Relaxed point defects in LaBi15W8O48 (P1)

Each is one defect in a periodic cell, named by the atoms that it adds and removes. Nearby atoms may have rearranged, and its site needn't be the most stable one. Unless it was free, the lattice is the bulk crystal's, which may come from another functional.

La in place of one O atom (Bi30La3O95W16, charge +4, atomic moments summing to 0.9 μB), loosely relaxed in r2SCAN+rVV10:
144
Lattice="-10.8528 0.0069 -0.0082 -0.0083 -0.0165 -10.8533 0.0105 -16.3984 -0.0247" pbc="T T T"
La -8.21 -9.854 -10.863
Bi -6.182 -6.711 -10.824
W -8.218 -4.036 -10.78
Bi -5.5 -1.22 -10.845
Bi -0.047 -1.187 -10.842
O -0.2 -10.479 -10.705
O -8.304 -6.071 -10.683
W -2.806 -3.717 -10.732
O -7.785 -2.281 -10.654
O -5.836 -10.555 -10.633
O -2.481 -1.973 -10.554
O -5.144 -14.125 -10.451
O -10.567 -14.116 -10.408
O -7.094 -12.586 -9.659
O -1.601 -12.406 -9.593
O -3.971 -4.658 -9.602
O -9.566 -8.288 -9.467
O -6.933 -8.226 -9.456
O -9.423 -16.396 -9.421
O -6.735 -16.36 -9.436
O -4.003 -16.363 -9.432
O -1.299 -16.307 -9.422
O -1.518 -7.991 -9.426
O -9.533 -3.93 -9.39
O -4.225 -7.789 -9.282
O -6.795 -4.466 -9.34
O -1.43 -4.125 -9.261
O -9.682 -11.983 -9.107
O -4.276 -12.029 -9.112
O -5.125 -2.403 -8.506
Bi -0.286 -9.393 -8.278
Bi -5.449 -9.338 -8.267
Bi -10.745 -15.079 -8.185
Bi -5.325 -15.105 -8.208
W -8.138 -12.315 -8.21
W -2.755 -12.294 -8.19
Bi -8.317 -7.04 -8.076
W -5.474 -4.152 -8.097
Bi -8.1 -1.195 -8.137
Bi -2.655 -1.173 -8.082
W -0.048 -4.053 -8.036
O -7.704 -10.522 -7.929
O -8.432 -14.102 -7.756
O -2.953 -14.109 -7.841
O -10.567 -5.866 -7.784
O -0.196 -2.208 -7.762
O -2.455 -10.492 -7.72
Bi -2.904 -6.802 -7.687
O -5.12 -5.904 -7.591
O -6.455 -12.597 -6.925
O -1.006 -12.562 -6.915
O -9.567 -8.328 -6.803
O -6.757 -8.209 -6.799
O -1.346 -16.322 -6.691
O -1.396 -8.198 -6.682
O -6.702 -3.929 -6.673
O -9.387 -3.774 -6.668
O -3.938 -3.795 -6.737
O -6.785 -0.052 -6.704
O -9.474 -0.043 -6.718
O -4.083 -0.024 -6.69
O -4.077 -8.275 -6.618
O -1.312 -4.255 -6.514
O -3.791 -12.157 -6.361
O -9.193 -11.972 -6.36
Bi -8.196 -15.124 -5.484
Bi -2.796 -15.115 -5.463
W -10.791 -12.294 -5.515
W -5.374 -12.335 -5.509
La -8.092 -9.798 -5.488
Bi -2.64 -9.604 -5.489
Bi -10.711 -6.974 -5.534
Bi -0.071 -1.253 -5.467
Bi -5.545 -7.01 -5.42
O -8.333 -5.925 -5.357
W -8.115 -4.065 -5.405
W -2.76 -3.96 -5.373
O -3.011 -5.97 -5.266
Bi -5.501 -1.232 -5.313
O -5.736 -10.541 -5.204
O -0.307 -10.505 -5.166
O -10.475 -14.092 -5.1
O -2.383 -2.196 -5.102
O -5.174 -14.136 -5.022
O -7.816 -2.301 -4.876
O -1.598 -12.565 -4.194
O -7.103 -12.505 -4.241
O -9.521 -8.277 -4.099
O -1.356 -8.208 -4.095
O -6.731 -16.373 -4
O -1.319 -16.34 -4.003
O -6.819 -8.254 -4.012
O -4.141 -8.211 -4.002
O -9.612 -3.951 -3.966
O -4.135 -3.871 -3.975
O -9.452 -0.021 -4.002
O -4.065 -0.026 -3.997
O -6.739 -4.536 -3.895
O -1.477 -4.409 -3.806
O -4.256 -12.072 -3.673
O -9.71 -12.017 -3.656
Bi -2.752 -6.757 -3.265
Bi -8.236 -7.023 -2.857
Bi -10.718 -15.102 -2.812
Bi -5.34 -15.101 -2.758
W -2.724 -12.389 -2.805
W -8.154 -12.322 -2.791
Bi -0.088 -9.446 -2.783
Bi -5.462 -9.424 -2.65
W -0.032 -4.18 -2.703
Bi -8.023 -1.286 -2.726
Bi -2.61 -1.201 -2.683
W -5.481 -4.108 -2.641
O -5.815 -2.273 -2.536
O -2.966 -14.154 -2.412
O -8.386 -14.131 -2.393
O -7.79 -10.529 -2.406
O -2.311 -10.547 -2.401
O -10.673 -5.972 -2.365
O -4.796 -5.796 -2.155
O -0.459 -2.447 -2.182
O -6.436 -12.611 -1.505
O -1.038 -12.607 -1.432
O -9.453 -8.281 -1.407
O -6.813 -8.136 -1.396
O -9.521 -16.369 -1.282
O -4.047 -16.373 -1.305
O -6.787 -16.326 -1.314
O -1.335 -16.331 -1.296
O -4.005 -8.476 -1.185
O -1.31 -8.241 -1.234
O -6.79 -4.385 -1.184
O -9.493 -3.961 -1.206
O -4.078 -3.495 -1.149
O -3.793 -12.073 -0.958
O -9.187 -12.117 -0.907
O -1.707 -4.7 -0.939
Bi -2.507 -9.933 -0.315
Bi -8.173 -15.088 -0.098
W -5.383 -12.321 -0.076
Bi -10.523 -6.949 -0.108
La -2.971 -6.848 -0.085
Bi -2.751 -15.107 -0.03
W -10.789 -12.336 -0.046

La in place of one W atom (Bi30La3O96W15, charge -3), loosely relaxed in r2SCAN+rVV10:
144
Lattice="-10.8528 0.0069 -0.0082 -0.0083 -0.0165 -10.8533 0.0105 -16.3984 -0.0247" pbc="T T T"
W -5.354 -12.301 -10.845
O -10.245 -14.134 -10.708
O -0.286 -10.539 -10.562
O -8.45 -5.925 -10.556
O -5.158 -14.183 -10.495
O -3.098 -5.877 -10.485
O -7.872 -2.316 -10.465
O -2.386 -2.311 -10.434
O -1.503 -12.967 -10.057
O -7.264 -12.551 -9.703
O -9.809 -3.876 -9.603
O -4.385 -3.794 -9.571
O -1.285 -16.394 -9.465
O -9.536 -8.223 -9.464
O -6.792 -8.206 -9.454
O -4.115 -8.206 -9.465
O -1.375 -8.086 -9.491
O -4.054 -0.13 -9.452
O -6.733 -0.066 -9.447
O -9.437 -0.024 -9.437
O -4.836 -11.942 -9.111
O -9.823 -12.109 -8.989
O -7.035 -4.351 -9.05
O -1.604 -4.374 -9.026
Bi -10.72 -15.134 -8.265
Bi -5.264 -15.138 -8.262
La -2.725 -12.239 -8.27
W -8.219 -12.32 -8.208
Bi -5.536 -9.425 -8.163
Bi -0.189 -9.394 -8.151
Bi -8.227 -7.008 -8.188
Bi -2.861 -6.881 -8.235
W -5.477 -4.095 -8.171
W -0.03 -4.116 -8.168
Bi -8.032 -1.28 -8.213
Bi -2.595 -1.294 -8.206
O -7.827 -10.491 -7.964
O -5.078 -5.884 -7.864
O -3.139 -14.442 -7.781
O -2.374 -10.06 -7.783
O -10.487 -5.883 -7.816
O -0.276 -2.305 -7.751
O -8.43 -14.12 -7.743
O -5.758 -2.298 -7.721
O -6.506 -12.517 -6.878
O -9.197 -3.849 -6.863
O -3.781 -3.838 -6.86
O -1.359 -16.374 -6.753
O -0.813 -12.638 -6.847
O -9.555 -16.371 -6.739
O -9.497 -8.208 -6.74
O -6.755 -8.202 -6.747
O -4.088 -8.182 -6.718
O -1.311 -8.012 -6.706
O -4.142 -0.151 -6.697
O -6.862 -0.024 -6.684
O -1.132 -4.369 -6.34
O -6.545 -4.349 -6.338
O -9.121 -12.002 -6.248
O -3.877 -11.952 -6.161
Bi -2.864 -15.113 -5.653
Bi -2.607 -9.44 -5.616
Bi -8.191 -15.127 -5.504
Bi -10.704 -6.894 -5.47
W -8.105 -4.109 -5.458
W -2.683 -4.098 -5.455
Bi -5.548 -1.314 -5.471
Bi -0.085 -1.248 -5.463
W -10.733 -12.271 -5.391
W -5.458 -12.323 -5.421
La -8.168 -9.726 -5.422
Bi -5.43 -6.972 -5.442
O -0.213 -10.435 -5.178
O -5.159 -14.155 -5.104
O -8.438 -5.913 -5.129
O -3.071 -5.876 -5.074
O -5.887 -10.535 -5.032
O -7.871 -2.305 -5.017
O -2.398 -2.293 -5.042
O -10.492 -14.057 -4.902
O -1.68 -12.424 -4.23
O -9.81 -3.878 -4.172
O -4.369 -3.816 -4.155
O -7.088 -12.637 -4.118
O -6.747 -16.361 -4.021
O -1.282 -16.389 -4.024
O -9.526 -8.254 -4.009
O -6.803 -8.18 -4.011
O -4.127 -8.185 -4.026
O -1.369 -8.12 -4.018
O -4.051 -0.061 -4.006
O -9.446 -0.026 -4.003
O -4.332 -12.133 -3.555
O -9.652 -11.946 -3.596
O -7.021 -4.357 -3.621
O -1.61 -4.334 -3.606
Bi -5.305 -15.153 -2.8
Bi -10.733 -15.114 -2.767
W -2.728 -12.285 -2.76
Bi -0.151 -9.435 -2.772
Bi -8.207 -6.99 -2.757
Bi -2.844 -6.895 -2.835
W -5.461 -4.088 -2.751
Bi -8.049 -1.27 -2.76
Bi -2.604 -1.262 -2.804
Bi -5.542 -9.476 -2.715
W -0.036 -4.115 -2.742
W -8.121 -12.311 -2.637
O -7.702 -10.456 -2.532
O -10.527 -5.891 -2.403
O -5.061 -5.876 -2.409
O -8.529 -14.131 -2.331
O -2.853 -14.092 -2.306
O -2.438 -10.486 -2.347
O -5.726 -2.286 -2.345
O -0.249 -2.304 -2.303
O -0.829 -12.466 -1.706
O -6.518 -12.659 -1.45
O -6.76 -16.387 -1.369
O -9.517 -8.252 -1.355
O -6.757 -8.134 -1.361
O -9.193 -3.869 -1.444
O -3.781 -3.815 -1.417
O -4.035 -8.186 -1.284
O -1.341 -8.141 -1.305
O -9.477 -0.059 -1.285
O -4.089 -0.059 -1.321
O -1.372 -0.013 -1.267
O -3.763 -12.113 -0.853
O -9.123 -11.898 -0.902
O -1.137 -4.363 -0.91
O -6.538 -4.338 -0.919
Bi -2.801 -15.157 -0.084
Bi -8.171 -15.073 -0.112
W -0.021 -12.346 -0.106
O -5.873 -10.47 -0.075
Bi -2.625 -9.385 -0.07
Bi -5.416 -6.955 -0.069
Bi -10.702 -6.916 -0.083
Bi -5.515 -1.285 -0.071
Bi -0.052 -1.286 -0.064
La -8.151 -9.741 -0.035
W -8.099 -4.107 -0.038
W -2.683 -4.089 -0.017

La in place of one W atom (Bi30La3O96W15, charge -2, atomic moments summing to 0.9 μB), loosely relaxed in r2SCAN+rVV10:
144
Lattice="-10.8528 0.0069 -0.0082 -0.0083 -0.0165 -10.8533 0.0105 -16.3984 -0.0247" pbc="T T T"
W -5.334 -12.301 -10.846
O -10.288 -14.126 -10.686
O -0.227 -10.494 -10.606
O -5.176 -14.189 -10.507
O -8.465 -5.926 -10.547
O -3.088 -5.879 -10.483
O -7.854 -2.32 -10.457
O -2.398 -2.307 -10.43
O -1.516 -12.842 -9.996
O -7.237 -12.533 -9.688
O -9.801 -3.868 -9.584
O -4.386 -3.798 -9.566
O -1.296 -16.388 -9.467
O -9.532 -8.229 -9.471
O -6.789 -8.211 -9.463
O -4.107 -8.211 -9.472
O -1.367 -8.105 -9.496
O -4.063 -0.112 -9.454
O -6.742 -0.059 -9.442
O -9.445 -0.024 -9.438
O -4.789 -11.945 -9.125
O -9.803 -12.083 -8.994
O -7.031 -4.365 -9.047
O -1.602 -4.369 -9.024
Bi -10.729 -15.124 -8.269
Bi -5.326 -15.142 -8.293
W -8.207 -12.312 -8.202
Bi -5.524 -9.428 -8.169
Bi -0.126 -9.413 -8.203
Bi -8.208 -7.002 -8.209
Bi -2.849 -6.892 -8.249
W -5.473 -4.106 -8.166
W -0.035 -4.109 -8.159
Bi -8.054 -1.286 -8.218
Bi -2.606 -1.277 -8.209
La -2.735 -12.271 -8.141
O -3.075 -14.444 -7.89
O -7.823 -10.483 -7.941
O -2.439 -10.098 -7.944
O -5.064 -5.894 -7.864
O -10.493 -5.882 -7.803
O -8.431 -14.113 -7.745
O -5.759 -2.308 -7.704
O -0.288 -2.296 -7.744
O -6.495 -12.527 -6.872
O -9.202 -3.828 -6.854
O -3.783 -3.847 -6.857
O -0.775 -12.641 -6.843
O -9.5 -8.225 -6.776
O -6.745 -8.192 -6.758
O -9.557 -16.377 -6.743
O -1.372 -16.361 -6.745
O -4.066 -8.207 -6.723
O -1.335 -8.107 -6.742
O -4.126 -0.077 -6.713
O -6.862 -0.011 -6.705
O -6.556 -4.388 -6.343
O -1.129 -4.36 -6.333
O -9.102 -11.997 -6.23
O -3.879 -11.955 -6.107
Bi -2.839 -15.155 -5.532
Bi -8.206 -15.123 -5.501
Bi -2.62 -9.407 -5.498
Bi -5.414 -6.976 -5.462
Bi -10.704 -6.916 -5.515
W -8.107 -4.112 -5.457
W -2.683 -4.094 -5.451
Bi -5.555 -1.295 -5.498
Bi -0.096 -1.252 -5.481
W -10.711 -12.267 -5.375
W -5.474 -12.332 -5.396
La -8.158 -9.719 -5.421
O -0.216 -10.443 -5.154
O -5.163 -14.156 -5.065
O -8.491 -5.912 -5.142
O -3.061 -5.875 -5.067
O -5.895 -10.537 -5.024
O -7.823 -2.307 -5.029
O -2.41 -2.284 -5.045
O -10.477 -14.061 -4.893
O -1.677 -12.445 -4.229
O -9.795 -3.844 -4.155
O -4.375 -3.812 -4.156
O -7.097 -12.639 -4.108
O -6.744 -16.366 -4.023
O -1.316 -16.367 -4.041
O -9.536 -8.245 -4.024
O -6.787 -8.167 -4.017
O -4.09 -8.209 -4.045
O -1.39 -8.148 -4.029
O -9.46 -0.033 -4.003
O -4.033 -0.036 -4.002
O -9.654 -11.951 -3.579
O -7.022 -4.382 -3.627
O -1.607 -4.318 -3.606
O -4.342 -12.124 -3.539
Bi -10.728 -15.105 -2.763
Bi -5.322 -15.134 -2.789
W -2.73 -12.293 -2.765
Bi -0.133 -9.447 -2.765
Bi -8.205 -6.986 -2.771
Bi -2.839 -6.892 -2.817
W -5.463 -4.097 -2.753
Bi -8.053 -1.271 -2.765
Bi -2.604 -1.268 -2.784
Bi -5.552 -9.482 -2.703
W -0.036 -4.101 -2.738
W -8.121 -12.315 -2.617
O -7.705 -10.454 -2.528
O -2.426 -10.488 -2.371
O -10.534 -5.882 -2.409
O -5.044 -5.882 -2.419
O -8.538 -14.141 -2.333
O -2.869 -14.111 -2.333
O -5.735 -2.295 -2.338
O -0.268 -2.289 -2.297
O -0.852 -12.479 -1.68
O -6.776 -16.392 -1.362
O -6.521 -12.663 -1.447
O -9.51 -8.24 -1.365
O -6.758 -8.129 -1.367
O -9.206 -3.859 -1.426
O -3.787 -3.817 -1.413
O -4.03 -8.189 -1.295
O -1.338 -8.14 -1.321
O -9.489 -0.06 -1.284
O -4.093 -0.056 -1.319
O -1.384 -0.011 -1.27
O -3.756 -12.13 -0.871
O -9.118 -11.914 -0.894
O -6.548 -4.357 -0.924
O -1.139 -4.354 -0.908
Bi -8.195 -15.07 -0.12
Bi -2.809 -15.143 -0.082
W -0.032 -12.327 -0.089
O -5.858 -10.473 -0.096
La -8.149 -9.747 -0.053
Bi -2.612 -9.408 -0.074
Bi -5.408 -6.961 -0.076
Bi -10.708 -6.913 -0.107
Bi -5.519 -1.29 -0.085
Bi -0.067 -1.287 -0.068
W -8.099 -4.109 -0.031
W -2.685 -4.086 -0.014

Bi in place of one O atom (Bi31La2O95W16, charge +1), loosely relaxed in r2SCAN+rVV10:
144
Lattice="-10.8528 0.0069 -0.0082 -0.0083 -0.0165 -10.8533 0.0105 -16.3984 -0.0247" pbc="T T T"
W -8.167 -4.118 -10.792
O -2.363 -1.948 -10.766
O -5.658 -10.543 -10.596
O -8.292 -6.035 -10.56
W -2.988 -3.63 -10.646
O -7.831 -2.281 -10.574
O -5.19 -14.173 -10.456
O -10.5 -14.078 -10.498
O -0.383 -10.53 -10.515
O -7.093 -12.506 -9.657
O -1.629 -12.597 -9.605
O -9.449 -16.403 -9.47
O -6.76 -16.387 -9.456
O -6.769 -8.216 -9.464
O -1.301 -16.351 -9.443
O -9.42 -8.454 -9.444
O -1.463 -8.183 -9.389
O -4.122 -8.051 -9.359
O -1.501 -4.169 -9.382
O -9.576 -3.928 -9.377
O -4.023 -0.048 -9.408
O -6.795 -4.344 -9.309
O -4.192 -3.672 -9.277
O -4.297 -12.134 -9.084
O -9.695 -11.992 -9.099
Bi -5.319 -15.172 -8.234
Bi -10.739 -15.123 -8.233
W -8.149 -12.309 -8.209
W -2.738 -12.347 -8.201
Bi -0.168 -9.485 -8.209
Bi -5.437 -9.428 -8.212
Bi -8.203 -7.059 -8.187
Bi -8.063 -1.288 -8.192
W -0.066 -4.123 -8.102
Bi -2.591 -1.215 -8.088
O -7.742 -10.499 -7.904
Bi -2.861 -6.946 -7.859
O -10.723 -5.949 -7.891
W -5.616 -4.106 -7.914
O -8.416 -14.1 -7.807
O -2.408 -10.547 -7.823
O -0.314 -2.266 -7.758
O -2.977 -14.137 -7.743
O -5.035 -5.877 -7.729
O -5.846 -2.24 -7.746
O -6.479 -12.559 -6.89
O -1.01 -12.574 -6.919
O -9.538 -8.257 -6.794
O -6.743 -8.203 -6.807
O -6.821 -16.386 -6.747
O -1.363 -16.36 -6.721
O -1.388 -8.219 -6.681
O -4.079 -0.07 -6.699
O -9.53 -0.015 -6.738
O -4.07 -8.274 -6.636
O -6.921 -4.404 -6.596
O -1.497 -4.332 -6.65
O -9.583 -3.956 -6.637
O -4.133 -3.724 -6.561
O -3.824 -12.084 -6.362
O -9.196 -12.002 -6.362
Bi -8.214 -15.154 -5.505
Bi -2.801 -15.152 -5.465
W -5.37 -12.355 -5.485
W -10.806 -12.296 -5.513
La -8.155 -9.756 -5.502
Bi -5.479 -6.95 -5.482
Bi -10.695 -6.935 -5.516
Bi -5.561 -1.323 -5.503
Bi -0.061 -1.31 -5.504
Bi -2.585 -9.552 -5.435
W -2.761 -4.006 -5.366
W -8.308 -4.095 -5.299
O -0.273 -10.468 -5.245
O -3.167 -5.932 -5.198
O -7.904 -2.268 -5.161
O -5.117 -14.153 -5.086
O -10.538 -14.072 -5.064
O -5.806 -10.566 -5.068
O -8.472 -5.99 -5.073
O -2.326 -2.225 -5.091
O -7.071 -12.657 -4.196
O -1.595 -12.455 -4.196
O -9.547 -8.253 -4.071
O -6.758 -16.373 -4.036
O -1.3 -16.379 -4.03
O -6.804 -8.278 -4.046
O -4.129 -8.216 -4.036
O -1.396 -8.214 -4.042
O -4.04 -0.05 -4.013
O -9.465 -0.012 -4.019
O -1.433 -4.431 -3.883
O -6.851 -4.304 -3.912
O -9.658 -3.866 -3.907
O -4.14 -3.732 -3.904
O -4.282 -12.1 -3.658
O -9.654 -11.974 -3.698
Bi -2.849 -6.75 -3.144
Bi -8.155 -7.013 -2.869
Bi -5.309 -15.167 -2.811
Bi -10.769 -15.136 -2.798
W -8.134 -12.337 -2.785
W -2.72 -12.327 -2.782
Bi -5.51 -9.541 -2.837
Bi -0.073 -9.503 -2.786
Bi -8.053 -1.281 -2.78
Bi -2.599 -1.275 -2.765
W -5.513 -4.071 -2.69
W -0.111 -4.16 -2.583
O -7.639 -10.525 -2.544
O -5.043 -5.87 -2.511
O -2.901 -14.141 -2.436
O -2.431 -10.514 -2.359
O -5.831 -2.214 -2.367
O -8.454 -14.085 -2.313
O -10.586 -5.965 -2.334
O -0.383 -2.322 -2.282
O -1.01 -12.544 -1.476
O -9.262 -8.432 -1.469
O -6.474 -12.561 -1.445
O -6.55 -8.226 -1.358
O -6.828 -16.348 -1.342
O -1.329 -16.336 -1.331
O -1.089 -8.37 -1.25
O -9.513 -0.004 -1.306
O -4.104 -0.027 -1.305
O -6.847 -4.374 -1.228
O -1.632 -4.359 -1.155
O -9.528 -3.928 -1.17
O -3.691 -7.779 -1.074
O -4.203 -3.745 -1.121
O -3.779 -12.199 -0.945
O -9.23 -11.91 -0.947
Bi -10.289 -7.069 -0.152
Bi -2.784 -15.19 -0.066
Bi -8.203 -15.121 -0.065
W -5.333 -12.357 -0.055
W -10.808 -12.285 -0.06
Bi -2.534 -9.514 -0.113
Bi -2.251 -6.243 -0.063
Bi -5.601 -1.287 -0.108
Bi -0.036 -1.266 -0.073
La -7.962 -9.831 -0.034
Bi -5.523 -6.905 -0.025

Bi in place of one O atom (Bi31La2O95W16, charge +3), loosely relaxed in r2SCAN+rVV10:
144
Lattice="-10.8528 0.0069 -0.0082 -0.0083 -0.0165 -10.8533 0.0105 -16.3984 -0.0247" pbc="T T T"
W -10.788 -12.263 -10.864
La -8.078 -9.707 -10.791
O -5.21 -14.268 -10.659
O -0.4 -10.448 -10.583
O -2.481 -2.248 -10.615
O -10.36 -14.036 -10.494
O -8.685 -5.864 -10.512
O -7.867 -2.301 -10.527
O -5.624 -10.55 -10.434
O -3.012 -5.874 -10.376
O -9.846 -3.774 -9.556
O -4.415 -3.753 -9.555
O -1.318 -16.359 -9.483
O -6.913 -12.59 -9.519
O -1.395 -12.618 -9.489
O -9.707 -8.262 -9.489
O -1.556 -8.234 -9.49
O -6.979 -7.91 -9.528
O -6.759 -16.383 -9.434
O -9.46 -0.01 -9.434
O -4.048 -0.031 -9.427
O -4.142 -12.313 -9.256
O -9.466 -11.78 -9.302
O -4.379 -8.238 -9.112
O -7.068 -4.322 -9.067
O -1.696 -4.099 -9.013
Bi -8.736 -6.702 -8.37
Bi -4.904 -10.51 -8.339
Bi -5.343 -15.162 -8.191
Bi -10.729 -15.103 -8.237
Bi -0.247 -9.514 -8.241
Bi -2.71 -6.89 -8.214
W -5.523 -4.017 -8.174
W -0.11 -4.014 -8.166
Bi -8.1 -1.242 -8.168
Bi -2.614 -1.226 -8.191
W -8.099 -12.236 -8.118
O -2.652 -10.527 -8.094
O -10.787 -5.942 -8.088
W -2.517 -12.503 -8.048
O -5.097 -5.901 -8.027
O -2.939 -14.262 -7.875
O -7.537 -10.424 -7.87
O -8.52 -14.032 -7.812
O -5.775 -2.257 -7.744
O -0.228 -2.245 -7.661
Bi -5.939 -7.781 -7.63
O -9.303 -4.08 -6.872
O -6.816 -16.345 -6.76
O -6.569 -12.589 -6.794
O -1.128 -12.438 -6.823
O -9.419 -8.264 -6.779
O -3.884 -3.938 -6.802
O -9.51 -16.381 -6.748
O -1.377 -16.371 -6.735
O -1.345 -8.2 -6.736
O -4.113 -0.059 -6.718
O -3.92 -12.148 -6.564
O -9.313 -11.843 -6.551
O -4.035 -8.024 -6.486
O -6.612 -4.419 -6.397
O -1.193 -4.391 -6.369
Bi -8.228 -15.061 -5.521
W -8.148 -4.146 -5.472
Bi -5.565 -1.266 -5.474
Bi -0.071 -1.244 -5.469
Bi -2.807 -15.192 -5.438
W -5.374 -12.36 -5.382
W -10.787 -12.221 -5.356
La -8.19 -9.899 -5.395
Bi -2.64 -9.367 -5.386
Bi -10.67 -7.04 -5.447
W -2.7 -4.06 -5.436
O -10.461 -14.043 -5.169
O -5.777 -10.516 -5.169
O -0.256 -10.375 -5.16
O -7.931 -2.317 -5.172
O -5.096 -14.19 -5.07
O -2.433 -2.26 -5.12
O -8.463 -5.926 -4.993
O -3.05 -5.842 -4.897
Bi -5.168 -6.637 -4.801
O -9.824 -3.842 -4.164
O -6.9 -12.598 -4.079
O -1.43 -12.486 -4.082
O -6.72 -8.174 -4.081
O -4.396 -3.734 -4.118
O -9.452 -16.358 -4.032
O -6.754 -16.37 -4.036
O -1.326 -16.361 -4.021
O -9.501 -8.306 -4.017
O -1.354 -8.154 -3.989
O -4.044 -0.081 -4
O -9.491 -11.908 -3.893
O -4.096 -12.07 -3.848
O -3.99 -8.18 -3.838
O -7.021 -4.247 -3.648
O -1.629 -4.212 -3.603
Bi -10.762 -15.095 -2.781
Bi -5.311 -15.147 -2.812
Bi -5.557 -9.513 -2.767
Bi -0.066 -9.549 -2.752
Bi -8.224 -7.028 -2.762
Bi -8.096 -1.212 -2.758
W -8.095 -12.274 -2.698
W -2.667 -12.345 -2.715
W -0.051 -4.077 -2.745
W -5.492 -4.011 -2.719
Bi -2.592 -1.289 -2.742
O -7.736 -10.384 -2.623
Bi -2.677 -6.91 -2.595
O -5.092 -5.94 -2.644
O -2.93 -14.17 -2.445
O -8.508 -14.042 -2.352
O -10.587 -5.895 -2.435
O -2.377 -10.5 -2.342
O -5.732 -2.258 -2.252
O -0.268 -2.256 -2.291
O -1.096 -12.577 -1.371
O -6.609 -12.415 -1.38
O -3.886 -3.981 -1.388
O -9.245 -3.842 -1.443
O -9.519 -16.386 -1.325
O -6.812 -16.367 -1.333
O -1.357 -16.352 -1.33
O -9.5 -8.28 -1.335
O -1.325 -8.288 -1.341
O -6.692 -8.22 -1.347
O -4.074 -0.05 -1.306
O -3.97 -8.21 -1.171
O -3.935 -12.168 -1.115
O -9.321 -11.802 -1.121
O -6.615 -4.457 -0.958
O -1.181 -4.351 -0.92
Bi -2.596 -9.639 -0.16
Bi -10.829 -6.952 -0.186
Bi -8.195 -15.107 -0.052
Bi -2.788 -15.145 -0.096
Bi -5.39 -6.967 -0.094
W -8.14 -4.065 -0.051
Bi -0.096 -1.275 -0.087
W -5.376 -12.448 -0.028
W -2.711 -4.068 -0.01
Bi -5.51 -1.234 -0.043
